Relaxed structures from a DFT study of an adlayer of N(CH3)2 on Si-terminated CoSi2(111)

They can include metastable forms and reference structures, such as a clean host or a free molecule. Learned potentials proposed many of the starting structures, and made any amorphous part.

A slab (C12Co36H36N6Si72), relaxed in rev-vdW-DF2 with the first 54 atoms held:
162
Lattice="11.3475 0 0 -5.6737 9.8272 0 0 0 30" pbc="T T F"
Si 0 2.184 6
Si 3.783 2.184 6
Si 7.565 2.184 6
Si -1.891 5.46 6
Si 1.891 5.46 6
Si 5.674 5.46 6
Si -3.782 8.735 6
Si 0 8.735 6
Si 3.783 8.735 6
Co 1.891 1.092 6.772
Co 5.674 1.092 6.772
Co 9.456 1.092 6.772
Co 0 4.368 6.772
Co 3.783 4.368 6.772
Co 7.565 4.368 6.772
Co -1.891 7.643 6.772
Co 1.891 7.643 6.772
Co 5.674 7.643 6.772
Si 0 0 7.544
Si 3.783 0 7.544
Si 7.565 0 7.544
Si -1.891 3.276 7.544
Si 1.891 3.276 7.544
Si 5.674 3.276 7.544
Si -3.783 6.552 7.544
Si 0 6.552 7.544
Si 3.783 6.552 7.544
Si 1.891 1.092 9.088
Si 5.674 1.092 9.088
Si 9.456 1.092 9.088
Si 0 4.368 9.088
Si 3.783 4.368 9.088
Si 7.565 4.368 9.088
Si -1.891 7.643 9.088
Si 1.891 7.643 9.088
Si 5.674 7.643 9.088
Co 0 0 9.861
Co 3.783 0 9.861
Co 7.565 0 9.861
Co -1.891 3.276 9.861
Co 1.891 3.276 9.861
Co 5.674 3.276 9.861
Co -3.783 6.552 9.861
Co 0 6.552 9.861
Co 3.783 6.552 9.861
Si 0 2.184 10.633
Si 3.783 2.184 10.633
Si 7.565 2.184 10.633
Si -1.891 5.46 10.633
Si 1.891 5.46 10.633
Si 5.674 5.46 10.633
Si -3.782 8.735 10.633
Si 0 8.735 10.633
Si 3.783 8.735 10.633
Si 3.811 0.011 12.193
Si 1.92 3.287 12.193
Si 5.706 3.254 12.184
Si 9.45 3.252 12.173
Si 3.815 6.529 12.184
Si 7.558 6.528 12.172
Si 0.029 6.562 12.193
Si 1.924 9.805 12.184
Si 5.667 9.804 12.173
Co 0.002 2.171 12.916
Co -1.889 5.447 12.916
Co -3.781 8.722 12.916
Co 7.579 2.145 12.964
Co 3.808 2.202 12.969
Co 5.688 5.421 12.964
Co 1.917 5.478 12.969
Co 3.796 8.696 12.964
Co 0.026 8.754 12.969
Si 1.892 1.079 13.609
Si 0.001 4.355 13.609
Si -1.89 7.631 13.609
Si 9.477 1.063 13.697
Si 7.586 4.339 13.697
Si 5.694 7.615 13.697
Si 5.688 1.111 13.768
Si 3.797 4.387 13.768
Si 1.905 7.663 13.768
Si -0.051 2.171 15.239
Si -1.942 5.447 15.239
Si -3.833 8.723 15.239
Si 7.646 2.158 15.271
Si 3.848 2.253 15.26
Si 5.755 5.434 15.272
Si 1.956 5.529 15.26
Si 3.864 8.71 15.271
Si 0.065 8.805 15.26
Co 1.897 1.14 15.863
Co 0.006 4.416 15.863
Co -1.886 7.692 15.862
Co 9.497 1.033 16.007
Co 7.606 4.308 16.007
Co 5.714 7.584 16.007
Co 5.665 1.166 16.163
Co 3.774 4.441 16.163
Co 1.883 7.717 16.163
Si 3.709 0.016 16.433
Si 1.818 3.292 16.433
Si -0.074 6.568 16.433
Si 7.6 0.068 16.703
Si 5.709 3.344 16.703
Si 3.818 6.619 16.703
Si -1.717 3.217 16.901
Si -3.61 6.494 16.899
Si -5.5 9.768 16.901
N 6.486 0.628 18.058
N 4.595 3.905 18.058
N 2.704 7.18 18.058
H 3.591 2.058 18.216
H 1.7 5.333 18.216
H -0.192 8.609 18.216
H 7.565 2.398 18.487
H 5.674 5.675 18.486
H 3.783 8.95 18.487
N -1.283 3.182 18.628
N -3.178 6.46 18.627
N -5.068 9.735 18.628
H 1.377 1.856 18.688
H -0.511 5.129 18.689
H -2.407 8.408 18.688
C 3.783 2.955 18.814
C 1.891 6.23 18.814
C -0.001 9.506 18.814
C 6.904 1.679 18.983
C 5.013 4.956 18.983
C 3.121 8.231 18.983
H 4.712 0.143 19.089
H 9.449 1.215 19.056
H 2.822 3.42 19.09
H 7.558 4.491 19.053
H 0.93 6.695 19.089
H 5.667 7.768 19.058
H 2.493 0.602 19.297
C 1.431 0.919 19.252
H 0.604 3.875 19.298
C -0.458 4.192 19.253
H -1.291 7.154 19.297
C -2.353 7.47 19.252
H 6.029 2.209 19.381
H 4.138 5.485 19.38
H 2.246 8.761 19.38
C 9.81 2.111 19.571
C 7.919 5.387 19.569
C 6.027 8.665 19.572
H 7.426 1.227 19.841
H 4.284 2.664 19.758
H 5.535 4.504 19.841
H 2.391 5.939 19.758
H 3.643 7.78 19.842
H 0.499 9.214 19.758
H -0.615 1.845 20.107
H -2.505 5.121 20.102
H -4.398 8.4 20.108
H 1.112 1.104 20.296
H 9.08 2.428 20.344
H -0.779 4.377 20.296
H 7.191 5.702 20.344
H -2.673 7.655 20.296
H 5.296 8.982 20.345

A slab (C12Co36H36N6Si72), relaxed in rev-vdW-DF2 with the first 54 atoms held:
162
Lattice="11.3475 0 0 -5.6737 9.8272 0 0 0 30" pbc="T T F"
Si 0 2.184 6
Si 3.783 2.184 6
Si 7.565 2.184 6
Si -1.891 5.46 6
Si 1.891 5.46 6
Si 5.674 5.46 6
Si -3.782 8.735 6
Si 0 8.735 6
Si 3.783 8.735 6
Co 1.891 1.092 6.772
Co 5.674 1.092 6.772
Co 9.456 1.092 6.772
Co 0 4.368 6.772
Co 3.783 4.368 6.772
Co 7.565 4.368 6.772
Co -1.891 7.643 6.772
Co 1.891 7.643 6.772
Co 5.674 7.643 6.772
Si 0 0 7.544
Si 3.783 0 7.544
Si 7.565 0 7.544
Si -1.891 3.276 7.544
Si 1.891 3.276 7.544
Si 5.674 3.276 7.544
Si -3.783 6.552 7.544
Si 0 6.552 7.544
Si 3.783 6.552 7.544
Si 1.891 1.092 9.088
Si 5.674 1.092 9.088
Si 9.456 1.092 9.088
Si 0 4.368 9.088
Si 3.783 4.368 9.088
Si 7.565 4.368 9.088
Si -1.891 7.643 9.088
Si 1.891 7.643 9.088
Si 5.674 7.643 9.088
Co 0 0 9.861
Co 3.783 0 9.861
Co 7.565 0 9.861
Co -1.891 3.276 9.861
Co 1.891 3.276 9.861
Co 5.674 3.276 9.861
Co -3.783 6.552 9.861
Co 0 6.552 9.861
Co 3.783 6.552 9.861
Si 0 2.184 10.633
Si 3.783 2.184 10.633
Si 7.565 2.184 10.633
Si -1.891 5.46 10.633
Si 1.891 5.46 10.633
Si 5.674 5.46 10.633
Si -3.782 8.735 10.633
Si 0 8.735 10.633
Si 3.783 8.735 10.633
Si 0.001 0.002 12.179
Si 3.818 0.005 12.187
Si -1.883 3.273 12.177
Si 1.928 3.296 12.198
Si 5.705 3.278 12.176
Si -3.767 6.541 12.173
Si 3.799 6.537 12.185
Si 0.037 6.559 12.198
Si 1.917 9.81 12.184
Co 0.009 2.212 12.933
Co -1.862 5.464 12.922
Co 5.689 5.46 12.948
Co -3.769 8.736 12.893
Co 3.831 2.199 12.955
Co 7.582 2.165 12.958
Co 1.912 5.471 12.986
Co 0.026 8.741 12.974
Co 3.799 8.706 12.957
Si 1.904 1.105 13.623
Si 5.692 1.094 13.747
Si 9.485 1.069 13.69
Si 7.583 4.365 13.657
Si -1.892 7.643 13.694
Si 5.695 7.636 13.729
Si 0.004 4.385 13.755
Si 3.816 4.387 13.759
Si 1.914 7.661 13.777
Si 7.605 2.1 15.227
Si -0.029 2.182 15.234
Si 3.855 2.204 15.238
Si -1.947 5.457 15.22
Si -3.836 8.79 15.151
Si 1.927 5.487 15.27
Si 5.774 5.47 15.256
Si 3.87 8.694 15.268
Si 0.044 8.767 15.263
Co 1.899 1.126 15.9
Co 7.602 4.272 15.935
Co 9.518 1.021 16.001
Co -1.946 7.651 16.016
Co 0.002 4.428 16.12
Co 3.791 4.398 16.125
Co 5.74 7.641 16.081
Co 5.681 1.092 16.157
Co 1.885 7.669 16.17
Si 1.881 3.247 16.457
Si -0.079 6.623 16.505
Si -1.977 9.816 16.506
Si 5.722 3.273 16.616
Si 7.652 0.024 16.711
Si 9.441 3.153 16.663
Si 3.851 6.564 16.671
Si 0.101 0.09 17.013
Si -3.772 7.341 17.318
N 4.731 3.817 18.036
N -0.952 3.952 17.985
N 2.738 7.033 18.044
N 6.618 0.645 18.091
H -2.293 5.568 18.116
H 1.652 5.236 18.182
H 3.598 2.05 18.258
H 5.95 5.503 18.298
H -0.078 8.652 18.328
H 7.737 2.43 18.389
H 3.95 8.683 18.408
H 0.339 2.364 18.461
N 0.325 0.283 18.8
H 2.434 0.262 18.764
C 3.922 2.912 18.849
C -1.68 4.94 18.764
C 1.967 6.068 18.819
C -0.087 3.256 18.923
C 5.342 4.816 18.898
C 3.24 8.052 18.947
C 0.141 9.56 18.902
C 7.154 1.695 18.963
N -3.608 7.424 19.068
H -1.522 7.589 19.115
H 4.865 0.21 19.194
H 3.031 3.439 19.227
H 1.071 6.556 19.243
H 9.683 0.757 19.305
H 0.712 3.927 19.276
H -0.959 5.558 19.315
C 1.607 0.537 19.428
H 4.572 5.386 19.442
H 5.685 7.361 19.431
H 2.428 8.669 19.355
H 6.338 2.217 19.479
H -2.341 4.44 19.501
H 7.803 1.25 19.739
H 1.721 1.608 19.697
H 4.489 2.555 19.731
H 5.995 4.333 19.65
H 2.566 5.679 19.665
C 10.62 0.454 19.787
H -0.674 2.97 19.81
C -2.37 7.589 19.805
H 3.752 7.577 19.804
H 0.671 9.28 19.834
C 6.624 7.288 19.983
H -2.367 8.542 20.365
H 4.772 9.37 20.389
H -3.969 9.802 20.37
H -0.451 1.238 20.511
H 6.667 6.327 20.531
H -2.241 6.781 20.549
H 6.641 8.086 20.745

A slab (C12Co36H36N6Si72), relaxed in rev-vdW-DF2 with the first 54 atoms held:
162
Lattice="11.3475 0 0 -5.6737 9.8272 0 0 0 30" pbc="T T F"
Si 0 2.184 6
Si 3.783 2.184 6
Si 7.565 2.184 6
Si -1.891 5.46 6
Si 1.891 5.46 6
Si 5.674 5.46 6
Si -3.782 8.735 6
Si 0 8.735 6
Si 3.783 8.735 6
Co 1.891 1.092 6.772
Co 5.674 1.092 6.772
Co 9.456 1.092 6.772
Co 0 4.368 6.772
Co 3.783 4.368 6.772
Co 7.565 4.368 6.772
Co -1.891 7.643 6.772
Co 1.891 7.643 6.772
Co 5.674 7.643 6.772
Si 0 0 7.544
Si 3.783 0 7.544
Si 7.565 0 7.544
Si -1.891 3.276 7.544
Si 1.891 3.276 7.544
Si 5.674 3.276 7.544
Si -3.783 6.552 7.544
Si 0 6.552 7.544
Si 3.783 6.552 7.544
Si 1.891 1.092 9.088
Si 5.674 1.092 9.088
Si 9.456 1.092 9.088
Si 0 4.368 9.088
Si 3.783 4.368 9.088
Si 7.565 4.368 9.088
Si -1.891 7.643 9.088
Si 1.891 7.643 9.088
Si 5.674 7.643 9.088
Co 0 0 9.861
Co 3.783 0 9.861
Co 7.565 0 9.861
Co -1.891 3.276 9.861
Co 1.891 3.276 9.861
Co 5.674 3.276 9.861
Co -3.783 6.552 9.861
Co 0 6.552 9.861
Co 3.783 6.552 9.861
Si 0 2.184 10.633
Si 3.783 2.184 10.633
Si 7.565 2.184 10.633
Si -1.891 5.46 10.633
Si 1.891 5.46 10.633
Si 5.674 5.46 10.633
Si -3.782 8.735 10.633
Si 0 8.735 10.633
Si 3.783 8.735 10.633
Si -1.853 3.298 12.169
Si 1.91 3.279 12.174
Si 5.69 3.277 12.175
Si 0.028 6.549 12.182
Si 3.799 6.541 12.178
Si -3.747 6.555 12.178
Si -5.649 9.788 12.199
Si -1.883 9.79 12.19
Si 1.902 9.783 12.196
Co 0.029 2.175 12.928
Co 3.796 2.17 12.93
Co 7.595 2.182 12.886
Co 5.704 5.472 12.921
Co -1.859 5.492 12.968
Co 1.909 5.468 12.967
Co -3.766 8.706 13
Co 0.005 8.707 12.998
Co 3.791 8.697 12.982
Si 5.696 1.092 13.619
Si 9.477 1.092 13.593
Si 3.803 4.368 13.632
Si 7.593 4.363 13.636
Si 1.911 1.084 13.683
Si 0.016 4.354 13.671
Si -1.882 7.645 13.82
Si 1.879 7.625 13.793
Si 5.689 7.624 13.765
Si 7.603 2.166 15.173
Si 5.733 5.417 15.194
Si 0.02 2.157 15.261
Si 3.751 2.175 15.255
Si -1.839 5.441 15.262
Si 1.891 5.399 15.281
Si 3.79 8.604 15.27
Si -3.74 8.664 15.316
Si -0.03 8.664 15.336
Co 9.467 0.995 15.841
Co 5.68 1.07 15.881
Co 7.633 4.326 15.926
Co 3.812 4.362 15.899
Co 1.908 1.034 15.974
Co -0.019 4.287 15.962
Co 5.651 7.56 16.141
Co 1.843 7.6 16.181
Co -1.921 7.653 16.244
Si 0.008 0.002 16.5
Si 7.535 0.042 16.487
Si 5.707 3.242 16.473
Si 7.568 6.448 16.642
Si -0.014 6.424 16.695
Si 3.768 6.468 16.667
Si 9.376 3.076 16.834
Si 1.919 3.266 16.809
Si 3.838 0.276 16.982
N -1.039 6.887 18.117
N 6.55 6.957 18.063
N 2.841 7.201 18.06
H -2.167 5.108 18.187
H 3.963 9 18.17
H 5.643 5.074 18.347
H -3.706 8.721 18.288
H 1.714 5.489 18.532
N 9.133 2.709 18.566
N 2.107 3.391 18.561
H 0.118 8.557 18.642
N 3.976 0.711 18.713
H 6.077 0.893 18.742
H 4.157 2.966 18.705
H 7.447 3.936 18.747
H -0.711 1.234 18.777
C 3.339 8.358 18.799
C -1.725 5.838 18.866
C 5.913 5.965 18.925
C -4.363 8.079 18.881
H 0.063 3.474 18.965
H 3.764 4.657 18.951
C 2.131 6.37 19.024
H 1.912 0.788 19.136
C 3.415 3.639 19.142
C -0.633 7.893 19.082
H 6.125 8.671 19.235
H 2.481 8.948 19.167
C 9.809 1.688 19.341
C 5.221 0.926 19.431
C 8.057 3.266 19.359
H 5.011 6.386 19.394
H -1.507 8.467 19.392
C 1.016 3.442 19.506
H -1.018 5.317 19.535
H -2.517 6.281 19.489
H 1.346 6.956 19.499
H 9.097 0.895 19.631
C 2.872 0.701 19.658
H 7.399 2.463 19.741
H 6.6 5.671 19.739
H 3.924 8.037 19.683
H 2.811 6.055 19.836
H -3.814 7.72 19.77
H 5.222 1.914 19.926
H -0.225 7.412 19.989
H 1.068 4.345 20.148
H 5.372 0.181 20.24
H 1.018 2.572 20.188
H 3.384 3.492 20.235
H 8.444 3.812 20.246
H -1.134 2.11 20.28
H -2.799 9.618 20.295
H 2.963 1.548 20.353

A slab (C14Co36H42N7Si72), relaxed in rev-vdW-DF2 with the first 54 atoms held:
171
Lattice="11.3475 0 0 -5.6737 9.8272 0 0 0 30" pbc="T T F"
Si 0 2.184 6
Si 3.783 2.184 6
Si 7.565 2.184 6
Si -1.891 5.46 6
Si 1.891 5.46 6
Si 5.674 5.46 6
Si -3.782 8.735 6
Si 0 8.735 6
Si 3.783 8.735 6
Co 1.891 1.092 6.772
Co 5.674 1.092 6.772
Co 9.456 1.092 6.772
Co 0 4.368 6.772
Co 3.783 4.368 6.772
Co 7.565 4.368 6.772
Co -1.891 7.643 6.772
Co 1.891 7.643 6.772
Co 5.674 7.643 6.772
Si 0 0 7.544
Si 3.783 0 7.544
Si 7.565 0 7.544
Si -1.891 3.276 7.544
Si 1.891 3.276 7.544
Si 5.674 3.276 7.544
Si -3.783 6.552 7.544
Si 0 6.552 7.544
Si 3.783 6.552 7.544
Si 1.891 1.092 9.088
Si 5.674 1.092 9.088
Si 9.456 1.092 9.088
Si 0 4.368 9.088
Si 3.783 4.368 9.088
Si 7.565 4.368 9.088
Si -1.891 7.643 9.088
Si 1.891 7.643 9.088
Si 5.674 7.643 9.088
Co 0 0 9.861
Co 3.783 0 9.861
Co 7.565 0 9.861
Co -1.891 3.276 9.861
Co 1.891 3.276 9.861
Co 5.674 3.276 9.861
Co -3.783 6.552 9.861
Co 0 6.552 9.861
Co 3.783 6.552 9.861
Si 0 2.184 10.633
Si 3.783 2.184 10.633
Si 7.565 2.184 10.633
Si -1.891 5.46 10.633
Si 1.891 5.46 10.633
Si 5.674 5.46 10.633
Si -3.782 8.735 10.633
Si 0 8.735 10.633
Si 3.783 8.735 10.633
Si 3.798 0.004 12.136
Si -1.841 3.255 12.14
Si 1.911 3.271 12.148
Si 5.692 3.262 12.128
Si 0.033 6.534 12.14
Si 3.793 6.528 12.137
Si -3.766 6.552 12.133
Si -5.654 9.825 12.145
Si 1.922 9.8 12.142
Co 3.811 2.188 13.038
Co 7.615 2.155 12.984
Co -1.854 5.45 12.985
Co 5.697 5.433 13.003
Co -3.759 8.737 13.028
Co 0.017 8.726 13.013
Co 3.797 8.704 13.021
Co 0.039 2.174 13.057
Co 1.908 5.446 13.051
Si 5.686 1.102 13.506
Si 7.592 4.357 13.47
Si -1.882 7.641 13.515
Si 5.676 7.637 13.508
Si 1.912 1.108 13.569
Si 9.483 1.073 13.559
Si -0.006 4.367 13.591
Si 3.777 4.371 13.568
Si 1.881 7.631 13.564
Si 6.942 2.633 15.203
Si 4.939 5.84 15.237
Si -2.544 5.86 15.206
Si -0.76 9.172 15.233
Si -0.676 2.561 15.347
Si 3.094 2.643 15.318
Si 1.144 5.854 15.326
Si 3.073 9.068 15.269
Si -4.508 9.2 15.263
Co 6.857 4.807 15.533
Co 4.995 1.586 15.606
Co 4.956 8.042 15.604
Co -2.632 8.085 15.614
Co 1.215 1.515 15.699
Co 8.766 1.451 15.666
Co -0.749 4.745 15.717
Co 3.048 4.838 15.705
Co 1.092 8.041 15.664
Si 6.828 0.419 16.244
Si 6.868 6.958 16.223
Si 10.595 0.392 16.745
Si 3.105 0.495 16.668
Si 1.194 3.723 16.676
Si 5.032 3.732 16.684
Si 8.709 3.663 16.671
Si -0.854 6.974 16.728
Si 3.008 6.978 16.772
H 5.36 6.189 18.2
H -4.292 8.946 18.187
H 8.108 1.247 18.284
H 6.97 5.456 18.311
H 1.21 8.663 18.274
N 3.484 0.576 18.386
H 6.646 2.222 18.381
N 8.455 3.309 18.38
N 1.214 3.723 18.401
N 5.332 4.099 18.397
H -3.179 7.402 18.403
H 5.685 7.847 18.411
H 2.791 9.451 18.436
N 10.869 0.078 18.476
H 5.588 0.797 18.453
N -1.147 6.905 18.484
N 2.838 7.346 18.512
H -0.67 2.85 18.633
H 3.087 4.58 18.621
H -0.65 8.962 18.588
C 7.675 2.141 18.736
C 5.936 5.387 18.679
C 6.111 8.806 18.728
C 2.178 8.616 18.784
C 4.791 0.165 18.872
H 1.599 1.218 18.986
H 0.836 6.436 18.982
C -2.377 7.304 19.14
C 0.159 3.232 19.231
C 2.239 4.266 19.232
H -1.952 4.955 19.209
C 2.546 0.907 19.434
H 4.516 2.44 19.36
C 8.729 4.15 19.521
C -0.11 6.693 19.47
H 9.686 1.445 19.575
C 5.06 3.35 19.608
H 3.915 5.905 19.633
C 10.281 0.547 19.721
C 3.5 6.9 19.73
H -2.262 8.26 19.673
H 7.663 2.005 19.83
H 1.856 5.107 19.826
H 5.94 5.582 19.763
H -5.003 8.74 19.802
H 0.533 2.452 19.91
H -0.2 4.04 19.882
H -2.681 6.566 19.9
H 2.006 8.738 19.865
H 4.833 0.249 19.971
H 2.561 3.509 19.963
H 7.817 4.579 19.967
H 4.311 7.576 20.048
H 2.36 0.053 20.112
H 2.922 1.721 20.074
H 0.044 7.598 20.091
H 5.978 3.076 20.151
H -0.393 5.889 20.174
H 3.967 9.615 20.199
H 9.219 3.569 20.325
H 4.453 3.941 20.314
H -0.27 0.784 20.448
H 2.763 6.872 20.555

A slab (C14Co36H42N7Si72), relaxed in rev-vdW-DF2 with the first 54 atoms held:
171
Lattice="11.3475 0 0 -5.6737 9.8272 0 0 0 30" pbc="T T F"
Si 0 2.184 6
Si 3.783 2.184 6
Si 7.565 2.184 6
Si -1.891 5.46 6
Si 1.891 5.46 6
Si 5.674 5.46 6
Si -3.782 8.735 6
Si 0 8.735 6
Si 3.783 8.735 6
Co 1.891 1.092 6.772
Co 5.674 1.092 6.772
Co 9.456 1.092 6.772
Co 0 4.368 6.772
Co 3.783 4.368 6.772
Co 7.565 4.368 6.772
Co -1.891 7.643 6.772
Co 1.891 7.643 6.772
Co 5.674 7.643 6.772
Si 0 0 7.544
Si 3.783 0 7.544
Si 7.565 0 7.544
Si -1.891 3.276 7.544
Si 1.891 3.276 7.544
Si 5.674 3.276 7.544
Si -3.783 6.552 7.544
Si 0 6.552 7.544
Si 3.783 6.552 7.544
Si 1.891 1.092 9.088
Si 5.674 1.092 9.088
Si 9.456 1.092 9.088
Si 0 4.368 9.088
Si 3.783 4.368 9.088
Si 7.565 4.368 9.088
Si -1.891 7.643 9.088
Si 1.891 7.643 9.088
Si 5.674 7.643 9.088
Co 0 0 9.861
Co 3.783 0 9.861
Co 7.565 0 9.861
Co -1.891 3.276 9.861
Co 1.891 3.276 9.861
Co 5.674 3.276 9.861
Co -3.783 6.552 9.861
Co 0 6.552 9.861
Co 3.783 6.552 9.861
Si 0 2.184 10.633
Si 3.783 2.184 10.633
Si 7.565 2.184 10.633
Si -1.891 5.46 10.633
Si 1.891 5.46 10.633
Si 5.674 5.46 10.633
Si -3.782 8.735 10.633
Si 0 8.735 10.633
Si 3.783 8.735 10.633
Si 3.796 0.004 12.136
Si -1.843 3.255 12.14
Si 1.909 3.269 12.148
Si 5.69 3.261 12.128
Si 0.032 6.533 12.14
Si 3.792 6.527 12.137
Si -3.767 6.551 12.133
Si -5.655 9.824 12.145
Si 1.92 9.799 12.142
Co 3.808 2.187 13.039
Co 7.613 2.155 12.985
Co -1.856 5.449 12.985
Co 5.695 5.432 13.004
Co -3.76 8.736 13.029
Co 0.015 8.725 13.013
Co 3.795 8.703 13.021
Co 0.037 2.173 13.056
Co 1.906 5.445 13.051
Si 5.684 1.101 13.506
Si 7.59 4.356 13.469
Si -1.884 7.64 13.515
Si 5.673 7.636 13.509
Si 1.909 1.107 13.57
Si 9.481 1.072 13.557
Si -0.008 4.366 13.59
Si 3.775 4.37 13.568
Si 1.879 7.63 13.563
Si 6.936 2.633 15.202
Si 4.934 5.84 15.237
Si -2.549 5.859 15.205
Si -0.764 9.17 15.233
Si -0.68 2.56 15.345
Si 3.089 2.641 15.318
Si 1.139 5.854 15.326
Si 3.07 9.067 15.268
Si -4.513 9.198 15.264
Co 6.853 4.807 15.532
Co 4.99 1.585 15.605
Co 4.952 8.041 15.605
Co -2.636 8.084 15.614
Co 1.21 1.513 15.7
Co 8.761 1.452 15.662
Co -0.753 4.744 15.716
Co 3.044 4.836 15.704
Co 1.089 8.041 15.662
Si 6.825 0.418 16.24
Si 6.865 6.956 16.226
Si 10.585 0.393 16.745
Si 3.103 0.494 16.67
Si 1.189 3.722 16.675
Si 5.027 3.732 16.684
Si 8.704 3.662 16.669
Si -0.859 6.971 16.728
Si 3.002 6.975 16.772
H 5.351 6.189 18.201
H -4.324 8.937 18.186
H 8.094 1.244 18.278
H 6.962 5.461 18.315
H 1.187 8.641 18.273
N 3.481 0.569 18.388
H 5.584 0.783 18.428
H 6.634 2.222 18.372
N 8.445 3.305 18.377
N 1.204 3.718 18.4
N 5.326 4.099 18.396
H -3.157 7.49 18.397
H 5.649 7.845 18.42
H 2.76 9.444 18.434
N 10.846 0.079 18.478
N -1.152 6.902 18.483
N 2.826 7.34 18.512
H -0.68 2.844 18.622
H 3.077 4.571 18.627
H -0.656 8.954 18.623
C 7.662 2.139 18.73
C 5.928 5.388 18.681
C 6.081 8.802 18.732
C 2.154 8.603 18.783
C 4.789 0.167 18.875
H 1.59 1.196 18.989
H 0.822 6.394 18.978
C -2.376 7.314 19.141
C 0.15 3.217 19.225
C 2.232 4.248 19.236
H -1.961 4.948 19.209
C 2.538 0.884 19.437
H 4.5 2.442 19.354
C 8.72 4.143 19.52
C -0.118 6.665 19.467
H 9.67 1.452 19.574
C 5.05 3.348 19.606
H 3.906 5.902 19.634
C 10.254 0.548 19.721
C 3.483 6.893 19.732
H -2.226 8.233 19.73
H 7.646 2.001 19.823
H 1.851 5.08 19.845
H 5.93 5.582 19.765
H -5.028 8.74 19.805
H 0.524 2.426 19.892
H -0.207 4.015 19.888
H -2.729 6.551 19.854
H 1.981 8.725 19.864
H 4.843 0.287 19.97
H 2.556 3.481 19.954
H 7.808 4.571 19.966
H 2.355 0.023 20.106
H 2.91 1.694 20.086
H 5.966 3.067 20.148
H 0.05 7.564 20.093
H 4.285 7.575 20.06
H -0.415 5.863 20.169
H 3.931 9.62 20.192
H 9.21 3.561 20.323
H 4.446 3.941 20.313
H -0.298 0.775 20.454
H 2.74 6.856 20.552
